Relaxed structures: amorphous Zn64In18Sn18 oxide

A learned potential made each cell by melting and quenching, and DFT then relaxed it at 0 K.

A cell of the glass, with its volume free (In8O56Sn8Zn28), relaxed in r2SCAN+rVV10:
100
Lattice="10.7399 0 0 0 10.7399 0 0 0 10.7399" pbc="T T T"
O 4.056 4.17 0.208
Zn 4.981 6.234 0.23
O 3.052 7.034 0.151
O 2.771 10.274 0.172
O 5.22 1.327 0.446
Zn 9.373 7.292 0.364
Zn 9.484 1.957 0.63
O 0.35 8.037 0.84
Zn 7.084 0.543 0.878
O 9.014 5.442 0.97
O 1.042 5.043 1.104
O 10.719 0.45 1.231
Sn 5.765 3.225 1.154
Zn 2.434 3.674 1.33
O 7.748 7.941 1.319
Zn 3.707 0.638 1.493
O 7.645 2.302 1.498
Zn 5.823 8.874 1.673
O 5.87 5.292 1.759
Sn 1.879 6.949 1.794
O 10.108 2.841 2.248
Zn 7.59 6.122 2.232
Zn 0.146 9.53 2.25
O 2.487 2.063 2.364
O 6.824 10.307 2.479
Sn 10.309 4.779 2.618
O 4.411 8.027 2.598
Zn 0.646 1.461 2.846
O 3.085 5.648 2.935
O 5.415 2.635 3.037
O 1.845 8.695 2.968
Zn 8.313 2.833 3.245
Zn 7.981 8.837 3.184
O 0.432 6.481 3.279
O 4.163 0.135 3.401
O 8.467 4.786 3.548
In 5.046 6.273 3.588
O 9.784 9.012 3.725
Zn 3.697 2.258 3.9
O 7.078 7.145 3.945
Sn 3.439 9.149 4.044
In 6.227 0.804 4.147
O 0.464 3.975 4.291
O 0.3 0.762 4.61
In 1.993 5.265 4.666
O 7.898 1.982 4.861
Zn 10.692 7.592 4.927
O 5.649 5.056 5.134
O 7.344 9.992 5.088
O 4.671 7.989 5.204
Zn 9.374 10.307 5.193
O 2.877 3.46 5.34
In 7.661 5.553 5.437
O 4.91 1.733 5.579
Zn 6.598 8.361 5.572
In 0.962 2.425 5.664
O 1.811 6.86 5.893
O 2.811 9.803 5.923
Zn 4.726 3.684 6.018
O 9.563 6.268 6.017
O 10.338 8.785 6.465
Sn 8.422 2.19 6.782
O 10.212 3.085 6.898
Zn 4.07 8.57 6.91
O 9.367 0.431 7.014
In 3.761 0.753 6.962
O 7.103 7.151 6.969
O 7.732 4.141 7.244
In 0.783 10.283 7.185
O 1.818 1.34 7.256
Zn 9.927 4.877 7.265
Zn 9.063 7.593 7.491
O 6.948 1.504 7.909
O 4.661 4.516 7.88
In 2.08 6.625 7.904
Zn 5.754 6.211 8.027
Zn 6.114 3.199 8.277
O 4.063 7.25 8.319
O 4.473 9.975 8.324
O 1.777 4.722 8.537
O 4.343 1.984 8.576
O 1.774 8.558 8.655
Zn 8.863 10.557 8.811
O 9.838 5.698 9.022
Sn 3.288 3.535 9.161
O 0.085 10.691 9.201
Zn 5.718 0.586 9.258
O 9.102 8.378 9.294
O 6.802 6.261 9.733
Sn 3.54 8.775 9.814
O 9.506 3.153 9.892
Sn 8.244 4.762 9.886
Zn 0.269 8.909 9.868
Zn 0.416 4.22 9.953
Zn 7.211 8.316 10.017
O 7.34 10.381 9.954
O 6.645 3.601 10.104
O 1.811 2.69 10.297
Zn 1.299 0.818 10.446
O 5.336 8.372 10.619

A cell of the glass, with its volume free (In8O57Sn8Zn29), relaxed in r2SCAN+rVV10:
102
Lattice="10.7406 0 0 0 10.7406 0 0 0 10.7406" pbc="T T T"
O 5.817 0.023 0.071
O 1.132 2.579 0.186
O 9.001 10.602 0.402
Zn 7.411 6.844 0.462
O 9.022 2.814 0.709
O 2.95 7.839 0.841
O 3.131 10.632 0.858
O 5.788 7.956 0.969
O 9.383 5.972 1.082
O 0.111 8.656 1.255
O 4.254 4.988 1.358
O 0.431 0.505 1.644
In 4.686 1.071 1.585
O 5.893 2.893 1.696
Zn 1.857 9.419 1.683
In 2.037 4.854 1.783
Zn 4.355 6.923 1.895
Zn 7.686 2.264 2.02
Zn 9.615 4.208 1.958
O 8.333 8.586 2.052
O 3.334 2.428 2.471
Sn 9.935 7.34 2.498
Sn 9.537 10.295 2.51
Zn 6.486 8.895 2.589
O 1.013 6.47 2.837
O 0.552 3.787 2.887
O 7.856 0.597 2.975
In 1.394 1.836 2.986
O 5.334 10.46 3.132
Sn 4.705 3.823 3.181
O 8.45 3.45 3.423
O 3.098 4.906 3.69
O 2.077 9.544 3.67
O 5.935 5.33 3.797
O 4.116 7.649 3.76
O 10.378 0.894 3.93
O 9.227 6.212 4.008
Zn 2.08 7.611 4.018
O 10.109 8.898 3.986
Zn 3.908 9.667 4.201
Zn 7.771 5.001 4.356
Zn 0.226 5.288 4.44
O 6.847 8.039 4.351
O 5.413 2.471 4.607
In 6.586 0.562 4.68
In 9.394 2.37 4.949
O 2.085 1.415 5.006
Zn 0.892 10.481 5.045
Sn 5.497 6.855 5.074
Zn 8.639 8.147 5.131
Zn 2.73 5.36 5.56
O 1.295 6.682 5.591
Zn 3.804 1.947 5.667
O 10.469 3.955 5.83
O 7.862 9.971 5.879
O 4.697 10.111 5.941
O 7.739 1.804 6.132
O 2.914 3.676 6.31
O 7.427 4.755 6.276
Zn 1.2 2.726 6.379
O 4.181 6.307 6.362
O 10.472 1.036 6.521
Zn 6.369 3.229 6.531
O 9.302 6.998 6.699
O 1.624 9.595 6.762
Zn 6.232 9.406 6.902
Zn 9.212 5.008 7.036
In 0.411 7.908 7.076
O 6.36 7.523 7.238
O 4.944 2.178 7.326
Sn 8.725 0.436 7.42
Zn 3.462 9.432 7.425
Zn 1.052 0.447 7.865
Zn 8.136 7.753 8.034
O 9.603 9.413 7.986
Zn 3.524 3.477 8.125
Zn 4.923 6.508 8.156
O 1.81 2.337 8.299
O 6.923 10.602 8.387
O 3.715 7.945 8.818
O 9.245 1.71 8.933
O 9.848 4.598 8.874
O 3.851 10.68 8.883
Sn 5.456 1.181 9.04
O 4.347 4.932 9.093
O 0.571 7.437 9.133
O 6.592 2.795 9.425
Zn 0.89 3.726 9.368
Zn 8.335 3.571 9.68
O 0.797 10.737 9.707
Zn 2.383 6.924 9.917
O 8.237 8.079 9.916
In 10.241 9.061 10.029
Zn 10.364 5.997 10.146
Zn 2.469 1.21 10.19
O 4.18 2.319 10.289
Zn 7.407 9.811 10.362
O 1.505 5.283 10.531
In 4.274 9.163 10.509
Sn 5.376 4.035 10.599
O 7.048 5.105 10.563
Sn 10.28 1.381 10.673

A cell of the glass, with its volume free (In8O56Sn8Zn28), relaxed in r2SCAN+rVV10:
100
Lattice="10.6918 0 0 0 10.6918 0 0 0 10.6918" pbc="T T T"
Zn 2.278 8.245 0.164
Sn 9.918 3.214 0.333
Sn 1.863 1.092 0.411
O 7.131 1.218 0.434
Zn 5.337 0.279 0.535
In 8.562 10.164 0.519
Zn 4.3 3.409 0.56
O 10.632 5.148 0.578
O 6.67 9.245 0.693
O 2.719 4.871 0.848
O 3.781 1.632 0.985
O 7.959 6.147 1.05
O 0.931 2.672 1.458
O 5.25 4.741 1.592
O 9.783 8.595 1.575
Sn 4.05 6.431 1.839
Zn 7.176 4.629 1.901
In 9.799 6.534 1.913
O 8.783 3.35 2.016
O 2.414 7.768 2.048
O 1.456 0.068 2.094
O 4.362 10.029 2.211
O 9.14 0.349 2.472
Zn 5.947 8.935 2.491
Zn 7.699 1.709 2.589
In 1.846 4.159 2.706
Zn 0.151 1.29 2.85
O 5.981 2.485 2.823
O 5.556 7.116 2.931
In 4.467 1.167 3.242
Sn 2.522 9.45 3.248
O 0.142 5.131 3.325
Sn 9.497 9.224 3.507
O 3.24 2.914 3.6
O 3.393 5.518 3.55
O 7.474 8.937 3.684
In 5.056 4.119 3.803
O 7.205 4.893 3.945
Zn 7.239 6.921 4.041
O 9.433 7.186 3.996
In 9.24 3.988 4.236
O 0.739 9.14 4.236
O 0.331 2.328 4.447
O 2.93 0.377 4.505
O 8.292 2.183 4.631
O 3.775 8.635 4.576
O 5.863 0.523 4.897
Zn 0.313 6.362 4.918
Zn 3.615 6.866 5.01
Zn 2.195 2.054 5.088
Zn 7.227 9.818 5.392
O 9.225 10.175 5.402
Zn 9.767 1.354 5.637
Zn 4.357 10.051 5.734
O 5.12 3.438 5.856
O 1.906 6.314 5.891
In 6.744 2.12 5.988
O 7.25 6.874 6.013
O 9.877 4.965 6.055
Zn 0.372 9.55 6.12
Zn 6.386 5.105 6.237
O 4.641 6.021 6.469
Zn 9.01 6.854 6.622
O 2.467 3.049 6.724
Zn 2.957 4.897 6.656
O 6.08 9.302 6.823
O 10.575 7.922 7.037
O 7.531 3.851 7.061
O 3.992 0.621 7.201
Zn 5.723 7.503 7.189
O 1 0.099 7.476
O 9.857 2.108 7.458
Zn 1.77 7.365 7.538
O 3.187 8.593 7.601
In 4.27 2.587 7.849
Zn 1.133 2.312 7.92
Sn 9.313 4.115 7.865
O 6.376 1.628 8.024
Zn 5.807 10.539 8.19
O 9.139 6.11 8.533
Sn 2.804 10.321 8.461
O 2.886 5.27 8.601
Zn 10.084 0.414 8.654
O 6.184 6.804 9.019
Zn 10.029 7.947 8.973
O 0.37 3.832 9.081
O 2.504 1.697 9.234
Zn 4.65 5.657 9.276
O 9.118 9.583 9.29
O 5.117 3.668 9.468
O 1.091 7.233 9.59
O 4.632 10.045 9.624
Zn 6.864 2.53 9.682
O 8.411 3.716 9.751
Zn 7.765 6.03 9.881
Sn 1.471 5.304 9.977
Zn 5.559 8.316 10.133
O 1.832 9.958 10.185
O 10.374 1.281 10.441
O 4.034 7.164 10.656

A cell of the glass, with its volume free (In8O56Sn8Zn28), relaxed in r2SCAN+rVV10:
100
Lattice="10.8333 0 0 0 10.8333 0 0 0 10.8333" pbc="T T T"
Zn 2.478 6.473 0.146
In 4.768 3.506 0.166
Zn 0.471 4.374 0.238
Zn 10.279 7.077 0.492
Zn 7.258 7.895 0.535
O 7.486 9.847 0.507
Sn 8.163 4.914 0.611
O 5.722 1.61 0.68
Zn 9.285 10.239 0.712
O 2.974 2.492 0.769
Zn 3.889 0.879 1.071
Sn 4.353 8.733 1.196
In 1.222 9.379 1.262
Zn 0.038 1.513 1.431
O 1.999 5.213 1.638
O 9.87 5.442 1.57
O 7.019 6.282 1.607
O 8.132 3.38 2.015
O 3.042 10.239 1.99
O 0.564 3.132 2.107
O 0.535 7.735 2.236
O 10.564 10.581 2.198
Zn 6.53 2.389 2.359
O 4.802 3.724 2.423
Sn 2.66 3.441 2.52
O 3.5 7.441 2.526
O 5.779 8.929 2.63
Sn 1.793 6.521 3.199
In 9.798 4.1 3.28
Zn 7.387 6.706 3.386
O 6.34 0.959 3.601
O 2.615 1.84 3.781
O 8.685 8.203 3.897
Zn 10.192 9.628 3.946
In 7.192 9.917 3.922
Zn 2.697 10.755 3.852
O 2.836 4.782 4.12
Zn 4.89 4.874 4.058
Zn 4.568 8.111 4.091
O 0.266 5.641 4.296
O 8.373 5.289 4.463
O 5.721 6.594 4.534
O 1.141 9.734 4.609
O 10.257 2.699 4.853
O 8.901 10.762 4.917
O 3.753 9.632 5.042
Zn 1.251 2.089 5.057
O 2.304 7.174 5.117
Zn 6.122 1.79 5.26
In 9.603 6.749 5.414
O 5.529 3.777 5.556
Zn 7.474 4.232 5.739
O 6.388 9.232 5.758
In 1.715 5.231 5.978
Sn 2.156 8.893 6.134
Sn 9.484 1.351 6.238
Zn 6.393 7.239 6.204
O 7.699 2.328 6.368
O 0.749 0.859 6.544
O 2.17 3.189 6.6
Zn 4.939 10.285 6.583
O 4.998 1.296 6.743
Zn 4.09 2.96 6.691
O 8.347 7.614 6.837
O 10.677 5.737 7.025
Zn 7.842 9.546 7.091
O 7.886 4.749 7.625
O 0.767 8.584 7.559
O 2.626 6.032 7.655
O 3.593 9.163 7.659
O 9.176 10.74 7.721
O 10.107 2.546 7.892
O 5.963 6.789 8.032
Sn 1.253 2.087 8.129
In 6.6 3.193 8.216
Zn 9.789 4.479 8.19
Zn 7.971 6.571 8.432
Zn 0.954 6.81 8.372
O 6.376 9.903 8.466
O 4.567 3.31 8.675
Zn 5.157 8.408 8.662
Zn 3.012 4.605 8.826
In 10.745 10.066 8.828
O 1.669 0.381 9.149
O 7.398 1.67 9.32
O 1.477 3.54 9.428
Zn 2.995 9.866 9.354
Zn 9.19 2.162 9.677
Zn 5.539 6.005 9.754
Sn 6.398 0.19 10.13
O 9.488 4.02 10.12
O 0.746 6.201 10.149
O 6.576 4.392 10.253
O 8.478 6.75 10.259
O 3.892 5.337 10.431
O 10.186 0.865 10.588
O 5.427 7.822 10.579
O 10.534 8.969 10.609
O 4.509 10.346 10.559
O 2.665 8.448 10.791

A cell of the glass, with its volume free (In8O57Sn8Zn29), relaxed in r2SCAN+rVV10:
102
Lattice="10.7868 0 0 0 10.7868 0 0 0 10.7868" pbc="T T T"
O 4.525 8.488 0.138
O 7.105 10.426 0.342
O 10.238 10.766 0.27
O 4.773 5.467 0.402
O 8.476 2.491 0.532
In 1.483 1.168 0.733
O 2.059 5.55 0.671
O 5.858 2.713 0.99
O 10.19 7.461 1.14
O 3.084 2.536 1.273
Zn 9.633 9.372 1.438
O 7.208 5.64 1.544
Zn 1.273 8.5 1.458
Zn 9.333 1.222 1.663
Zn 7.423 3.66 1.797
Zn 3.931 9.34 1.888
O 2.174 10.233 1.943
Zn 2.605 4.19 2.037
Zn 0.321 6.013 2.184
Zn 5.39 6.212 2.203
Zn 8.464 6.864 2.309
In 6.677 9.989 2.316
O 0.336 1.668 2.429
Zn 4.566 2.008 2.434
O 8.218 8.728 2.586
O 4.906 0.08 2.744
O 5.19 8.071 2.914
O 1.615 7.372 2.999
O 8.021 0.739 3.079
O 1.12 4.56 3.197
O 3.996 5.165 3.236
O 10.584 9.799 3.265
O 8.516 3.634 3.474
Sn 1.38 0.304 3.706
O 5.638 3.026 3.739
Zn 10.656 3.176 3.71
O 9.663 6.408 3.804
O 3.055 1.468 4.099
Zn 2.445 5.96 4.133
O 6.671 6.102 4.353
In 8.916 10.139 4.508
In 7.289 2.106 4.596
In 0.432 8.029 4.627
Zn 4.535 0.354 4.695
Sn 5.169 4.64 4.86
Sn 8.515 5.174 4.923
Sn 5.64 7.908 4.908
O 6.945 9.542 4.902
O 0.597 1.634 5.045
O 1.853 9.611 4.954
O 10.031 3.885 5.542
O 4.335 6.507 5.601
Zn 2.583 2.485 5.718
O 8.673 1.096 5.817
O 1.445 6.453 5.754
O 4.564 9.469 5.783
O 7.012 3.979 5.858
O 9.792 8.84 5.865
O 5.831 1.126 6.025
O 3.935 3.861 6.211
Sn 10.232 2.043 6.644
Zn 2.728 10.023 6.569
O 9.025 6.034 6.743
O 6.544 7.897 6.823
Sn 6.325 10.131 6.881
In 0.219 5.147 6.954
Zn 2.933 7.03 6.955
O 3.045 1.072 7.144
O 1.215 3.185 7.176
In 8.658 8.005 7.378
In 7.302 3.425 7.84
O 2.475 8.685 7.88
Zn 4.174 4.499 8.029
O 0.132 0.764 8.064
Zn 4.735 1.407 8.107
O 9.304 3.172 8.079
O 7.938 9.925 8.096
Zn 5.896 6.773 8.192
Sn 1.847 1.88 8.632
O 1.188 5.965 8.555
O 3.973 6.407 8.584
O 5.156 10.113 8.567
O 6.159 4.882 8.698
O 6.452 1.854 8.778
Zn 0.962 7.933 8.808
O 9.935 8.373 9.019
O 3.616 2.981 9.057
Zn 9.705 10.4 9.154
Zn 3.408 9.566 9.466
O 7.28 7.368 9.607
Zn 6.477 9.196 9.83
O 2.503 0.443 9.875
Zn 9.622 3.198 10.008
Zn 0.824 4.888 10.136
O 0.817 2.809 10.154
Zn 9.271 6.947 10.214
O 9.689 5.113 10.407
Zn 6.665 5.664 10.475
Sn 3.399 6.773 10.521
O 1.967 8.197 10.481
Zn 6.873 1.479 10.621
Zn 4.385 3.413 10.778

A cell of the glass, with its volume free (In8O56Sn8Zn28), relaxed in r2SCAN+rVV10:
100
Lattice="10.7737 0 0 0 10.7737 0 0 0 10.7737" pbc="T T T"
O 0.23 8.144 0.074
Zn 1.526 1.339 0.34
O 6.67 4.358 0.402
O 5.241 9.007 0.394
Zn 3.21 3.939 0.509
O 7.788 1.506 0.625
Sn 3.951 10.547 0.706
O 1.348 3.402 0.877
O 3.206 6.03 0.946
In 6.014 2.368 1
O 8.443 6.49 1.095
Zn 9.513 1.338 1.391
Zn 10.318 6.943 1.386
O 2.732 8.834 1.392
In 4.475 7.567 1.613
Sn 8.26 4.459 1.674
O 4.275 3.207 1.881
O 2.508 0.782 1.976
O 5.25 0.526 2.171
O 10.434 0.011 2.476
O 9.434 2.997 2.461
Zn 0.5 3.614 2.627
Zn 2.305 5.905 2.601
Zn 1.271 9.068 2.587
O 0.472 5.618 2.658
O 5.732 6.356 2.807
Zn 7.553 7.084 2.762
O 7.478 8.982 2.8
O 6.869 3.344 2.903
O 10.361 8.08 3.115
Zn 3.808 1.677 3.161
In 5.088 4.349 3.443
O 8.567 5.55 3.513
O 4.642 8.676 3.534
Zn 1.206 0.709 3.614
Sn 9.163 9.725 3.59
Sn 6.038 10.184 3.659
Zn 8.182 2.309 3.917
O 7.756 0.439 4.117
O 0.776 2.435 4.131
O 3.448 5.832 4.109
In 10.406 6.393 4.513
O 1.575 9.783 4.452
O 3.849 3.011 4.57
O 4.673 0.329 4.801
Sn 5.081 7.059 4.789
Zn 7.88 4.87 5.249
Zn 3.352 9.671 5.193
O 5.939 5.181 5.256
Zn 2.575 4.29 5.369
O 6.719 7.987 5.423
O 9.517 9.49 5.475
O 8.76 3.088 5.608
O 0.609 4.717 5.585
Zn 3.712 1.601 6.038
Sn 0.054 2.78 6.025
O 3.917 8.014 6.134
O 9.019 6.169 6.155
O 0.865 7.252 6.201
Zn 0.515 9.184 6.189
O 2.001 2.543 6.664
Zn 8.829 0.008 6.847
O 10.551 0.957 6.805
Zn 5.297 4.328 6.909
O 3.456 5.084 6.953
Zn 2.621 6.827 6.961
O 3.097 10.63 7.038
In 7.646 7.421 7.214
O 4.755 2.504 7.434
In 10.696 5.721 7.486
Zn 8.174 3.148 7.646
O 10.098 3.613 7.928
O 6.947 4.567 7.911
Zn 4.03 9.07 7.921
O 8.441 9.207 7.882
In 1.501 0.66 8.118
O 7.756 1.293 8.082
Zn 3.031 3.519 8.212
O 0.564 9.496 8.236
O 5.694 9.758 8.419
In 5.654 0.997 8.457
O 9.482 6.871 8.73
O 2.933 7.706 8.806
O 1.206 5.147 9.091
O 6.741 6.977 9.17
O 1.859 2.364 9.315
Sn 9.809 8.764 9.321
Zn 5.91 5.122 9.524
O 4.08 4.497 9.641
Zn 2.844 6.037 9.721
Zn 8.505 0.741 9.811
Sn 0.205 3.498 9.851
Zn 6.71 8.889 9.86
Zn 8.318 5.948 9.957
O 2.448 10.583 10.085
Zn 1.93 8.696 10.159
O 4.851 1.274 10.379
O 10.396 1.503 10.366
O 8.458 9.651 10.485
O 9.408 4.415 10.678
